Relaxed structures from a DFT study of interstitial H at the I1 stacking fault on (0001) in ZnO (P63mc)

They can include metastable forms and reference structures, such as a clean host or a free molecule. Learned potentials proposed many of the starting structures, and made any amorphous part.

A guest at one site (HO108Zn108, charge +1), relaxed in r2SCAN:
217
Lattice="9.7068 -5.6042 0 0 11.2085 0 -1.6178 0.934 23.4646" pbc="T T T"
H 2.696 3.423 1.595
O 8.106 -2.784 1.95
O 0.024 0.005 1.95
O 3.238 -0.049 1.95
O 8.076 2.814 1.949
O 1.883 2.955 1.87
O -0.041 5.631 1.95
O 4.858 8.389 1.949
O 6.455 0.007 1.959
O 4.826 2.804 1.962
O 3.224 5.579 1.962
O 6.48 5.609 1.96
O 1.616 8.389 1.959
Zn 4.87 -0.969 2.596
Zn 8.064 -0.914 2.604
Zn 6.472 1.876 2.588
Zn 4.872 4.681 2.61
Zn 8.086 4.663 2.589
Zn -0.022 7.504 2.596
Zn 3.243 7.469 2.588
Zn 6.464 7.473 2.589
Zn 1.622 10.242 2.604
Zn 3.372 1.706 2.708
Zn -0.166 1.772 2.655
Zn 1.546 4.869 2.707
O 6.494 -3.729 4.56
O 1.626 -0.933 4.572
O 4.859 -0.935 4.568
O 8.094 -0.927 4.572
O 0.028 1.884 4.558
O 3.249 1.855 4.621
O 6.475 1.877 4.562
O 1.614 4.688 4.62
O 4.862 4.675 4.577
O 8.107 4.686 4.56
O 0.002 7.477 4.568
O 3.245 7.471 4.562
Zn 4.866 -2.806 5.211
Zn 8.094 -2.786 5.227
Zn 0.017 -0.004 5.227
Zn 6.471 0.01 5.213
Zn 1.639 2.814 5.234
Zn 4.877 2.816 5.238
Zn 8.093 2.814 5.211
Zn 3.259 5.618 5.238
Zn 6.486 5.612 5.213
Zn 1.626 8.401 5.213
Zn 3.244 -0.031 5.251
Zn -0.023 5.627 5.251
O 4.862 -2.801 7.178
O 8.099 -2.8 7.185
O 0.007 0.008 7.185
O 3.241 -0.003 7.206
O 6.476 0.003 7.18
O 1.624 2.806 7.192
O 4.861 2.807 7.197
O 8.094 2.809 7.178
O 0 5.61 7.206
O 3.243 5.609 7.197
O 6.479 5.608 7.179
O 1.623 8.409 7.18
Zn 6.478 -3.734 7.826
Zn 4.866 -0.937 7.833
Zn 8.088 -0.932 7.836
Zn 0.008 1.872 7.838
Zn 3.243 1.87 7.835
Zn 6.482 1.869 7.83
Zn 1.624 4.676 7.835
Zn 4.864 4.677 7.834
Zn 8.094 4.675 7.826
Zn 0.004 7.484 7.832
Zn 3.243 7.481 7.83
Zn 1.619 10.272 7.836
O 6.476 -3.734 9.793
O 1.619 -0.934 9.801
O 4.859 -0.933 9.799
O 8.091 -0.933 9.801
O 0.004 1.87 9.802
O 3.239 1.87 9.801
O 6.476 1.869 9.797
O 1.621 4.672 9.801
O 4.859 4.674 9.8
O 8.093 4.673 9.793
O 0.003 7.476 9.799
O 3.24 7.476 9.797
Zn 4.859 -2.801 10.436
Zn 8.092 -2.801 10.439
Zn 0.002 0.002 10.438
Zn 3.239 0.001 10.434
Zn 6.474 0.003 10.439
Zn 1.622 2.805 10.439
Zn 4.858 2.804 10.434
Zn 8.092 2.806 10.436
Zn 0.003 5.607 10.435
Zn 3.24 5.607 10.435
Zn 6.477 5.608 10.435
Zn 1.622 8.406 10.438
O 4.856 -2.802 12.411
O 8.09 -2.802 12.414
O 0 0.001 12.414
O 3.236 0 12.411
O 6.472 0 12.415
O 1.618 2.803 12.415
O 4.854 2.803 12.411
O 8.09 2.802 12.411
O 0 5.604 12.412
O 3.236 5.605 12.412
O 6.474 5.606 12.411
O 1.619 8.405 12.413
Zn 8.09 -4.669 13.045
Zn 3.237 -1.868 13.04
Zn 6.472 -1.868 13.044
Zn 1.619 0.935 13.042
Zn 4.853 0.935 13.04
Zn 8.091 0.935 13.043
Zn 0 3.737 13.045
Zn 3.236 3.736 13.042
Zn 6.472 3.737 13.04
Zn 1.618 6.537 13.043
Zn 4.855 6.538 13.04
Zn 0.001 9.34 13.04
O 6.47 -1.871 15.02
O 1.616 0.934 15.019
O 4.851 0.933 15.015
O 8.089 0.932 15.019
O -0.003 3.735 15.022
O 3.232 3.734 15.019
O 6.469 3.735 15.015
O 1.614 6.536 15.019
O 4.851 6.537 15.015
O 8.086 6.538 15.021
O -0.002 9.339 15.016
O 3.234 9.339 15.015
Zn 8.087 -2.803 15.646
Zn 3.234 -0.002 15.637
Zn 6.469 -0.001 15.636
Zn 1.615 2.801 15.644
Zn 4.852 2.801 15.637
Zn 8.087 2.802 15.637
Zn -0.002 5.602 15.645
Zn 3.234 5.603 15.638
Zn 6.468 5.603 15.638
Zn 1.616 8.405 15.637
Zn 4.851 8.404 15.638
Zn -0.002 11.207 15.637
O 8.085 -2.805 17.629
O 3.232 -0.004 17.617
O 6.466 -0.002 17.617
O 1.612 2.801 17.628
O 4.849 2.799 17.617
O 8.084 2.801 17.617
O -0.004 5.6 17.628
O 3.232 5.602 17.618
O 6.465 5.601 17.619
O 1.614 8.404 17.617
O 4.847 8.402 17.619
O -0.004 11.204 17.617
Zn 6.461 -1.868 18.231
Zn 1.614 0.927 18.23
Zn 4.848 0.932 18.233
Zn 8.081 0.934 18.23
Zn -0.005 3.733 18.246
Zn 3.235 3.736 18.232
Zn 6.467 3.733 18.234
Zn 1.617 6.538 18.233
Zn 4.849 6.535 18.237
Zn 8.084 6.53 18.231
Zn -0.004 9.336 18.233
Zn 3.231 9.338 18.234
O 6.455 -1.868 20.218
O 1.612 0.923 20.216
O 4.845 0.932 20.217
O 8.077 0.934 20.216
O -0.01 3.73 20.243
O 3.235 3.736 20.219
O 6.464 3.731 20.219
O 1.618 6.538 20.219
O 4.846 6.534 20.222
O 8.081 6.524 20.218
O -0.006 9.334 20.217
O 3.228 9.337 20.218
Zn 8.061 -2.819 20.802
Zn 3.232 -0.006 20.831
Zn 6.461 0 20.83
Zn 1.627 2.789 20.809
Zn 4.85 2.796 20.831
Zn 8.082 2.802 20.831
Zn -0.007 5.619 20.809
Zn 3.23 5.601 20.839
Zn 6.46 5.596 20.833
Zn 1.611 8.406 20.831
Zn 4.841 8.4 20.833
Zn -0.004 11.2 20.83
O 8.047 -2.826 22.811
O 3.232 -0.004 22.818
O 6.465 -0.001 22.818
O 1.617 2.792 22.808
O 4.848 2.794 22.819
O 8.084 2.801 22.818
O -0.009 5.608 22.808
O 3.222 5.596 22.83
O 6.458 5.597 22.82
O 1.609 8.405 22.819
O 4.841 8.398 22.82
O -0.004 11.203 22.818
Zn -0.043 3.711 23.235
Zn 6.443 -1.863 23.421
Zn 1.615 0.924 23.428
Zn 4.846 0.929 23.438
Zn 8.079 0.936 23.428
Zn 3.24 3.725 23.429
Zn 6.465 3.729 23.429
Zn 1.61 6.548 23.429
Zn 4.843 6.532 23.438
Zn 8.08 6.511 23.421
Zn -0.008 9.336 23.438
Zn 3.226 9.338 23.429

A guest at one site (HO108Zn108, charge +1), relaxed in r2SCAN:
217
Lattice="9.7068 -5.6042 0 0 11.2085 0 -1.6178 0.934 23.4646" pbc="T T T"
Zn 8.094 -2.802 -0.001
Zn 3.24 0.001 0.001
Zn 1.622 2.802 0.004
Zn 4.857 2.802 0.001
Zn 0.005 5.604 -0.001
O 8.099 -2.805 1.979
O 0.007 0.002 1.975
O 3.245 -0.001 1.984
O 6.484 -0.005 1.971
O 1.628 2.799 1.987
O 4.861 2.799 1.984
O 8.102 2.802 1.974
O 0.01 5.6 1.979
O 3.24 5.601 1.975
O 6.481 5.603 1.975
O 1.626 8.402 1.975
O 4.862 8.399 1.974
Zn 6.482 -3.739 2.594
Zn 4.868 -0.941 2.581
Zn 8.1 -0.938 2.597
Zn 0.007 1.866 2.6
Zn 3.244 1.866 2.604
Zn 6.487 1.862 2.581
Zn 1.626 4.669 2.6
Zn 4.861 4.674 2.584
Zn 8.098 4.669 2.592
Zn 0.01 7.468 2.594
Zn 3.244 7.469 2.592
Zn 1.621 10.27 2.584
O 6.488 -3.74 4.577
O 4.878 -0.947 4.565
O 8.104 -0.94 4.582
O 0.013 1.865 4.588
O 3.252 1.861 4.6
O 6.497 1.857 4.565
O 1.629 4.665 4.588
O 4.864 4.679 4.568
O 8.102 4.668 4.576
O 0.014 7.464 4.577
O 3.246 7.466 4.576
O 1.618 10.265 4.568
Zn 3.25 -0.034 5.149
Zn 4.892 2.811 5.15
Zn 8.099 -2.805 5.197
Zn 0.01 -0.005 5.196
Zn 6.486 -0.006 5.189
Zn 1.624 2.801 5.191
Zn 8.106 2.8 5.184
Zn 0.01 5.601 5.197
Zn 3.247 5.602 5.196
Zn 6.485 5.601 5.187
Zn 1.63 8.4 5.187
Zn 4.866 8.396 5.184
O 3.256 -0.05 7.143
O 4.909 2.813 7.143
O 8.104 -2.806 7.188
O 0.015 0.005 7.187
O 6.484 -0.005 7.177
O 1.651 2.786 7.203
O 8.111 2.807 7.169
O 0.013 5.598 7.188
O 3.241 5.592 7.187
O 6.484 5.597 7.172
O 1.633 8.403 7.172
O 4.863 8.389 7.169
Zn 3.307 1.829 7.582
Zn 4.879 -0.959 7.786
Zn 8.099 -0.937 7.795
Zn 0.013 1.868 7.792
Zn 6.508 1.862 7.786
Zn 1.627 4.663 7.792
Zn 4.868 4.671 7.786
Zn 8.101 4.67 7.792
Zn 0.016 7.475 7.778
Zn 3.244 7.466 7.792
Zn 6.479 7.461 7.778
Zn 1.627 10.266 7.786
O 3.454 1.744 9.657
O 4.884 -0.959 9.772
O 1.617 -0.917 9.775
O 8.103 -0.939 9.787
O -0.043 1.879 9.795
O 6.51 1.859 9.772
H 2.631 2.217 9.824
O 1.589 4.706 9.795
O 4.84 4.667 9.775
O 8.086 4.69 9.777
O 0.001 7.519 9.764
O 3.22 7.469 9.777
O 6.434 7.452 9.764
Zn 7.977 -2.799 10.417
Zn 3.262 -0.129 10.445
Zn 6.479 -0.002 10.417
Zn 4.979 2.847 10.445
Zn 8.099 2.834 10.418
Zn 3.242 5.615 10.424
Zn 6.465 5.6 10.416
Zn -0.056 5.704 10.417
Zn 1.621 8.418 10.416
Zn 4.834 8.385 10.418
Zn -0.003 11.202 10.424
Zn 1.045 3.136 10.692
O 8.08 -2.79 12.396
O -0.01 0.013 12.396
O 3.226 0.014 12.394
O 6.463 0.007 12.395
O 4.839 2.808 12.394
O 8.078 2.815 12.395
O -0.013 5.609 12.396
O 3.221 5.61 12.396
O 6.458 5.611 12.394
O 1.607 8.418 12.394
O 4.839 8.413 12.395
O 1.573 2.831 12.476
Zn 6.447 -1.858 13.046
Zn 4.85 0.939 13.047
Zn 8.071 0.954 13.046
Zn 4.843 6.546 13.043
Zn 8.074 6.543 13.043
Zn 1.608 6.552 13.043
Zn -0.01 9.35 13.043
Zn 1.604 0.924 13.055
Zn 6.466 3.749 13.052
Zn 3.24 3.757 13.055
Zn 3.224 9.342 13.052
Zn -0.085 3.788 13.153
O 8.08 -4.662 15.01
O 3.227 -1.859 15.013
O 6.462 -1.862 15.011
O 1.611 0.942 15.016
O 4.846 0.941 15.01
O 8.081 0.943 15.011
O 3.227 3.742 15.016
O 6.461 3.743 15.013
O 1.608 6.546 15.01
O 4.843 6.545 15.01
O -0.009 9.35 15.01
O -0.021 3.751 15.078
Zn 4.843 -2.797 15.655
Zn 8.06 -2.807 15.683
Zn -0.01 0.008 15.657
Zn 3.23 0.008 15.66
Zn 6.464 0.007 15.656
Zn 1.615 2.806 15.668
Zn 4.846 2.807 15.66
Zn 8.081 2.812 15.655
Zn -0.009 5.635 15.683
Zn 3.226 5.613 15.657
Zn 6.461 5.611 15.655
Zn 1.608 8.415 15.655
O 4.848 -2.797 17.623
O 8.08 -2.8 17.643
O -0.005 0.005 17.624
O 3.231 0.006 17.626
O 6.466 0.005 17.624
O 1.614 2.807 17.633
O 4.848 2.807 17.626
O 8.084 2.808 17.623
O -0.005 5.615 17.643
O 3.231 5.609 17.624
O 6.467 5.609 17.622
O 1.613 8.411 17.622
Zn 3.231 -1.863 18.261
Zn 6.461 -1.86 18.268
Zn 1.613 0.938 18.266
Zn 4.849 0.939 18.264
Zn 8.08 0.943 18.268
Zn -0.005 3.741 18.265
Zn 3.232 3.743 18.266
Zn 6.466 3.742 18.261
Zn 1.618 6.547 18.269
Zn 4.849 6.543 18.261
Zn 8.084 6.538 18.269
Zn -0.004 9.345 18.261
O 8.089 -4.669 20.238
O 3.235 -1.865 20.232
O 6.47 -1.865 20.237
O 1.617 0.937 20.236
O 4.853 0.937 20.235
O 8.088 0.937 20.237
O 0 3.738 20.237
O 3.235 3.739 20.236
O 6.471 3.738 20.232
O 1.619 6.541 20.238
O 4.852 6.541 20.232
O 0 9.344 20.232
Zn 4.852 -2.8 20.863
Zn 8.089 -2.799 20.865
Zn 0.001 0.002 20.867
Zn 3.235 0.002 20.864
Zn 6.471 0.003 20.866
Zn 1.617 2.805 20.867
Zn 4.853 2.805 20.864
Zn 8.089 2.806 20.863
Zn -0.001 5.606 20.865
Zn 3.236 5.606 20.867
Zn 6.47 5.606 20.863
Zn 1.617 8.41 20.863
O 4.859 -2.802 22.838
O 8.095 -2.8 22.841
O 0.005 0 22.842
O 3.239 0 22.84
O 6.477 -0.001 22.84
O 1.622 2.802 22.844
O 4.857 2.803 22.84
O 8.094 2.801 22.838
O 0.004 5.602 22.841
O 3.24 5.603 22.842
O 6.476 5.605 22.837
O 1.622 8.406 22.837
Zn 3.24 -1.87 23.459
Zn -1.614 0.936 23.46
Zn 4.859 0.933 23.457
Zn 6.477 3.737 23.459
Zn 1.62 6.538 23.46
Zn 4.859 6.539 23.46
Zn 0.004 9.339 23.46

A guest at one site (HO108Zn108, charge +1), relaxed in r2SCAN:
217
Lattice="9.7068 -5.6042 0 0 11.2085 0 -1.6178 0.934 23.4646" pbc="T T T"
H 1.62 2.802 1.226
O 4.855 -2.801 1.963
O 8.091 -2.8 1.963
O 0.002 0.002 1.963
O 3.236 0.002 1.964
O 6.473 0.001 1.967
O 4.854 2.804 1.964
O 8.09 2.804 1.963
O 0.001 5.605 1.963
O 3.237 5.605 1.963
O 6.472 5.605 1.967
O 1.619 8.408 1.967
O 1.619 2.803 2.191
Zn 4.861 -0.941 2.605
Zn 8.086 -0.93 2.611
Zn 6.483 1.868 2.605
Zn 4.859 4.674 2.611
Zn 8.083 4.663 2.605
Zn -0.003 7.484 2.605
Zn 3.241 7.484 2.605
Zn 6.461 7.472 2.605
Zn 1.619 10.271 2.611
Zn -0.107 1.807 2.685
Zn 3.345 1.807 2.686
Zn 1.619 4.797 2.685
O 6.475 -3.733 4.575
O 1.619 -0.932 4.58
O 4.852 -0.931 4.576
O 8.091 -0.933 4.58
O -0.004 1.867 4.622
O 3.242 1.867 4.623
O 6.47 1.872 4.575
O 1.619 4.677 4.622
O 4.854 4.672 4.58
O 8.093 4.673 4.575
O 0.001 7.471 4.575
O 3.237 7.471 4.575
Zn 4.855 -2.8 5.218
Zn 8.077 -2.792 5.243
Zn 3.236 -0.015 5.243
Zn 6.469 0.003 5.218
Zn 1.619 2.804 5.249
Zn 4.869 2.812 5.243
Zn 8.09 2.804 5.218
Zn -0.013 5.613 5.242
Zn 3.251 5.613 5.242
Zn 6.476 5.608 5.218
Zn 1.619 8.404 5.218
Zn 0.002 11.194 5.243
O 4.855 -2.8 7.188
O 8.088 -2.798 7.205
O 0.001 -0.001 7.206
O 3.236 -0.002 7.206
O 6.473 0.002 7.188
O 1.618 2.804 7.211
O 4.857 2.806 7.206
O 8.09 2.803 7.188
O -0.002 5.607 7.205
O 3.239 5.607 7.206
O 6.473 5.606 7.189
O 1.619 8.407 7.189
Zn 4.859 -0.934 7.832
Zn 8.086 -0.93 7.839
Zn -0.002 1.868 7.839
Zn 3.239 1.869 7.837
Zn 6.476 1.867 7.832
Zn 1.619 4.675 7.839
Zn 4.859 4.675 7.838
Zn 8.086 4.669 7.832
Zn 0.001 7.478 7.832
Zn 3.237 7.479 7.832
Zn 6.469 7.472 7.832
Zn 1.618 10.271 7.838
O 6.474 -3.733 9.803
O 4.856 -0.931 9.803
O 8.089 -0.931 9.809
O 0 1.869 9.809
O 3.235 1.871 9.808
O 6.472 1.868 9.803
O 1.619 4.673 9.809
O 4.857 4.675 9.808
O 8.091 4.67 9.803
O 0.001 7.472 9.803
O 3.239 7.475 9.803
O 1.617 10.273 9.808
Zn 4.857 -2.799 10.433
Zn 8.091 -2.8 10.44
Zn 0 0.001 10.437
Zn 3.235 0.002 10.432
Zn 6.472 0.002 10.439
Zn 1.617 2.805 10.44
Zn 4.854 2.805 10.432
Zn 8.09 2.801 10.433
Zn 0.001 5.605 10.44
Zn 3.237 5.607 10.437
Zn 6.476 5.608 10.434
Zn 1.619 8.404 10.434
O 4.858 -2.798 12.413
O 8.093 -2.798 12.421
O 0.001 0.004 12.419
O 3.233 0.003 12.413
O 6.474 0.001 12.42
O 1.615 2.806 12.421
O 4.851 2.807 12.413
O 8.09 2.799 12.413
O 0.001 5.602 12.421
O 3.235 5.605 12.419
O 6.477 5.608 12.414
O 1.619 8.403 12.414
Zn 8.091 -4.664 13.045
Zn 3.237 -1.866 13.029
Zn 6.475 -1.868 13.045
Zn 1.619 0.939 13.043
Zn 4.853 0.937 13.028
Zn 8.093 0.934 13.045
Zn 3.234 3.736 13.043
Zn 6.473 3.738 13.029
Zn 1.616 6.537 13.045
Zn 4.856 6.541 13.028
Zn 0.001 9.341 13.028
Zn 0.001 3.738 13.055
O 8.089 -4.66 15.027
O 3.237 -1.866 15.007
O 6.478 -1.871 15.027
O 1.62 0.944 15.026
O 4.854 0.936 15.006
O 8.097 0.933 15.027
O 0.001 3.738 15.039
O 3.23 3.733 15.026
O 6.472 3.738 15.007
O 1.611 6.537 15.027
O 4.854 6.54 15.006
O 0.001 9.342 15.006
Zn 3.241 0 15.623
Zn 6.469 0.004 15.621
Zn 4.858 2.801 15.623
Zn 8.091 2.809 15.624
Zn 3.24 5.608 15.621
Zn 6.468 5.604 15.624
Zn 1.618 8.413 15.624
Zn 4.851 8.405 15.624
Zn 0.001 11.206 15.621
Zn 8.093 -2.799 15.661
Zn 1.616 2.805 15.66
Zn 0.001 5.602 15.661
O 3.244 -0.002 17.605
O 6.464 0.007 17.604
O 4.861 2.8 17.605
O 8.091 2.812 17.605
O 3.245 5.611 17.604
O 6.465 5.603 17.605
O 1.618 8.416 17.605
O 4.848 8.404 17.605
O 0.001 11.2 17.604
O 8.098 -2.796 17.661
O 1.611 2.809 17.66
O 0.001 5.597 17.661
Zn 3.237 -1.866 18.228
Zn 6.451 -1.856 18.207
Zn 1.621 0.912 18.207
Zn 4.85 0.939 18.233
Zn 8.07 0.949 18.207
Zn 3.258 3.748 18.207
Zn 6.472 3.738 18.228
Zn 4.859 6.543 18.233
Zn 8.088 6.516 18.207
Zn 1.639 6.553 18.207
Zn 0.001 9.337 18.233
Zn 0.001 3.738 18.286
O 3.237 -1.866 20.21
O 6.435 -1.847 20.194
O 1.621 0.894 20.194
O 4.845 0.941 20.216
O 8.055 0.958 20.194
O 6.472 3.738 20.21
O 3.273 3.757 20.194
O 4.864 6.545 20.216
O 8.088 6.498 20.194
O 1.654 6.562 20.194
O 0.001 9.331 20.216
O 0.001 3.738 20.354
Zn 7.982 -2.863 20.735
Zn 1.727 2.741 20.736
Zn 0.001 5.731 20.735
Zn 3.248 -0.013 20.846
Zn 6.458 0.01 20.842
Zn 4.872 2.801 20.846
Zn 8.083 2.821 20.846
Zn 3.251 5.614 20.842
Zn 6.461 5.591 20.846
Zn 1.626 8.425 20.846
Zn 4.836 8.406 20.846
Zn 0.001 11.193 20.842
Zn 0.001 3.738 22.612
O 4.855 -2.802 22.824
O 8.059 -2.819 22.769
O 0.001 0.006 22.821
O 3.238 0.002 22.824
O 6.476 0 22.821
O 1.65 2.786 22.77
O 4.854 2.803 22.824
O 8.091 2.804 22.824
O 0.001 5.642 22.769
O 3.233 5.604 22.821
O 6.471 5.607 22.824
O 1.618 8.409 22.824
Zn 3.237 -1.866 23.452
Zn 6.465 -1.862 23.452
Zn 1.619 0.927 23.453
Zn 4.855 0.935 23.455
Zn 8.083 0.94 23.452
Zn 3.244 3.742 23.453
Zn 6.472 3.738 23.452
Zn 1.626 6.544 23.453
Zn 4.854 6.539 23.455
Zn 0.001 9.343 23.455
Zn -1.617 12.136 23.453

A guest at one site (HO108Zn108, charge +1), relaxed in r2SCAN:
217
Lattice="9.7068 -5.6042 0 0 11.2085 0 -1.6178 0.934 23.4646" pbc="T T T"
O 1.621 2.578 1.833
O 4.895 -2.773 1.942
O 8.049 2.833 1.942
O 8.101 -2.784 1.957
O 3.244 -0.029 1.952
O 6.487 0.017 1.962
O 4.844 2.82 1.957
H 1.629 3.532 1.966
O 3.246 5.649 1.975
O 6.456 5.621 1.962
O -0.011 5.651 1.974
O 1.619 8.395 1.971
O -0.006 11.182 1.952
Zn 6.482 -3.727 2.597
Zn 1.619 -0.936 2.596
Zn 4.883 -0.921 2.596
Zn 8.085 -0.926 2.611
Zn -0.092 1.798 2.618
Zn 3.332 1.794 2.619
Zn 6.463 1.878 2.597
Zn 4.858 4.678 2.611
Zn 8.062 4.685 2.596
Zn -0.062 7.574 2.591
Zn 3.299 7.573 2.591
Zn 1.617 5.356 2.889
O 6.475 -3.725 4.57
O 1.619 -0.926 4.568
O 4.85 -0.923 4.569
O 8.089 -0.924 4.581
O 0.006 1.885 4.565
O 3.232 1.884 4.566
O 6.47 1.88 4.57
O 4.856 4.68 4.581
O 8.095 4.682 4.569
O 0.002 7.474 4.564
O 3.236 7.474 4.564
O 1.619 4.728 4.664
Zn 4.86 -2.788 5.218
Zn 8.086 -2.792 5.225
Zn 0.005 0.006 5.219
Zn 3.233 0.006 5.219
Zn 6.463 0.012 5.217
Zn 1.619 2.814 5.211
Zn 4.859 2.812 5.225
Zn 8.085 2.817 5.218
Zn 6.482 5.617 5.217
Zn 1.619 8.418 5.218
Zn -0.06 5.635 5.295
Zn 3.298 5.635 5.295
O 4.853 -2.792 7.183
O 8.09 -2.793 7.188
O 0.003 0.013 7.182
O 3.235 0.013 7.183
O 6.471 0.009 7.184
O 1.619 2.818 7.176
O 4.854 2.812 7.189
O 8.091 2.812 7.183
O -0.008 5.618 7.235
O 3.246 5.619 7.235
O 6.473 5.614 7.184
O 1.619 8.415 7.183
Zn 6.471 -3.728 7.83
Zn 1.619 -0.923 7.827
Zn 4.852 -0.922 7.828
Zn 8.074 -0.932 7.85
Zn 0.004 1.88 7.829
Zn 3.234 1.88 7.829
Zn 6.474 1.876 7.83
Zn 1.619 4.677 7.845
Zn 4.87 4.673 7.85
Zn 8.092 4.682 7.827
Zn 0.001 7.497 7.849
Zn 3.237 7.498 7.849
O 6.473 -3.73 9.797
O 1.619 -0.928 9.795
O 4.854 -0.927 9.795
O 8.086 -0.93 9.812
O 0.003 1.875 9.796
O 3.235 1.875 9.796
O 6.472 1.874 9.797
O 1.619 4.675 9.809
O 4.858 4.675 9.812
O 8.091 4.677 9.795
O 0.001 7.483 9.811
O 3.237 7.483 9.811
Zn 4.859 -2.792 10.441
Zn 8.092 -2.8 10.442
Zn 0.002 0.006 10.436
Zn 3.236 0.006 10.434
Zn 6.469 0.008 10.442
Zn 1.619 2.807 10.443
Zn 4.853 2.804 10.44
Zn 8.086 2.811 10.44
Zn 0 5.611 10.441
Zn 3.238 5.612 10.441
Zn 6.477 5.612 10.441
Zn 1.619 8.417 10.446
O 4.857 -2.799 12.416
O 8.092 -2.801 12.417
O 0.001 0.001 12.412
O 3.236 0.001 12.411
O 6.472 0.002 12.417
O 1.618 2.803 12.418
O 4.852 2.803 12.415
O 8.088 2.804 12.415
O 0.001 5.606 12.417
O 3.236 5.606 12.418
O 6.474 5.607 12.416
O 1.619 8.409 12.419
Zn 8.092 -4.669 13.047
Zn 3.238 -1.866 13.044
Zn 6.475 -1.866 13.048
Zn 1.619 0.934 13.045
Zn 4.853 0.935 13.044
Zn 8.09 0.936 13.047
Zn 0.001 3.739 13.049
Zn 3.236 3.738 13.047
Zn 6.47 3.738 13.044
Zn 1.618 6.54 13.048
Zn 4.855 6.541 13.043
Zn -0.001 9.342 13.045
O 6.474 -1.871 15.023
O 1.619 0.932 15.021
O 4.854 0.931 15.019
O 8.092 0.931 15.022
O 0.001 3.734 15.025
O 3.235 3.733 15.023
O 6.473 3.732 15.019
O 1.616 6.535 15.023
O 4.854 6.535 15.018
O 8.09 6.537 15.023
O 0 9.336 15.019
O 3.235 9.337 15.019
Zn 8.091 -2.804 15.648
Zn 3.238 -0.004 15.641
Zn 6.473 -0.001 15.641
Zn 1.618 2.799 15.647
Zn 4.855 2.799 15.64
Zn 8.09 2.799 15.645
Zn 3.236 5.603 15.641
Zn 6.47 5.6 15.64
Zn 1.618 8.403 15.644
Zn 4.853 8.403 15.64
Zn 0.001 11.203 15.639
Zn 0.001 5.601 15.651
O 8.091 -2.809 17.631
O 3.241 -0.01 17.62
O 6.475 -0.003 17.621
O 1.618 2.795 17.63
O 4.856 2.795 17.62
O 8.091 2.794 17.625
O 0.001 5.596 17.634
O 3.234 5.601 17.621
O 6.468 5.595 17.619
O 1.618 8.399 17.625
O 4.853 8.399 17.62
O 0.001 11.196 17.617
Zn 6.467 -1.871 18.229
Zn 1.619 0.92 18.227
Zn 4.855 0.928 18.237
Zn 8.089 0.929 18.245
Zn 0.001 3.729 18.25
Zn 3.242 3.734 18.229
Zn 6.473 3.728 18.24
Zn 1.62 6.533 18.245
Zn 4.853 6.532 18.237
Zn 8.089 6.524 18.227
Zn 0.001 9.331 18.243
Zn 3.236 9.332 18.24
O 6.461 -1.869 20.214
O 1.62 0.909 20.211
O 4.857 0.925 20.221
O 8.091 0.925 20.233
O 0.001 3.721 20.246
O 3.247 3.735 20.213
O 6.475 3.723 20.224
O 1.618 6.529 20.233
O 4.852 6.529 20.221
O 8.089 6.513 20.211
O 0.001 9.327 20.228
O 3.234 9.327 20.224
Zn 8.064 -2.828 20.794
Zn 3.242 -0.013 20.83
Zn 6.47 -0.007 20.842
Zn 1.644 2.776 20.794
Zn 4.856 2.791 20.833
Zn 8.09 2.795 20.843
Zn 0.001 5.602 20.834
Zn 3.238 5.597 20.842
Zn 6.466 5.592 20.831
Zn 1.619 8.399 20.843
Zn 4.852 8.395 20.833
Zn 0.001 11.196 20.835
O 8.053 -2.841 22.787
O 3.25 -0.012 22.815
O 6.482 -0.006 22.832
O 1.656 2.763 22.787
O 4.851 2.79 22.818
O 8.092 2.791 22.834
O 0.001 5.57 22.846
O 3.227 5.598 22.832
O 6.459 5.593 22.815
O 1.617 8.395 22.834
O 4.857 8.394 22.818
O 0.001 11.198 22.823
Zn 0.001 3.656 23.218
Zn 6.466 -1.875 23.433
Zn 1.63 0.904 23.43
Zn 4.859 0.927 23.441
Zn 3.243 3.729 23.433
Zn 6.463 3.728 23.421
Zn -1.612 6.529 23.438
Zn 1.613 6.529 23.438
Zn 4.85 6.531 23.441
Zn 8.078 6.508 23.431
Zn 0.001 9.334 23.443
Zn 3.245 9.332 23.421
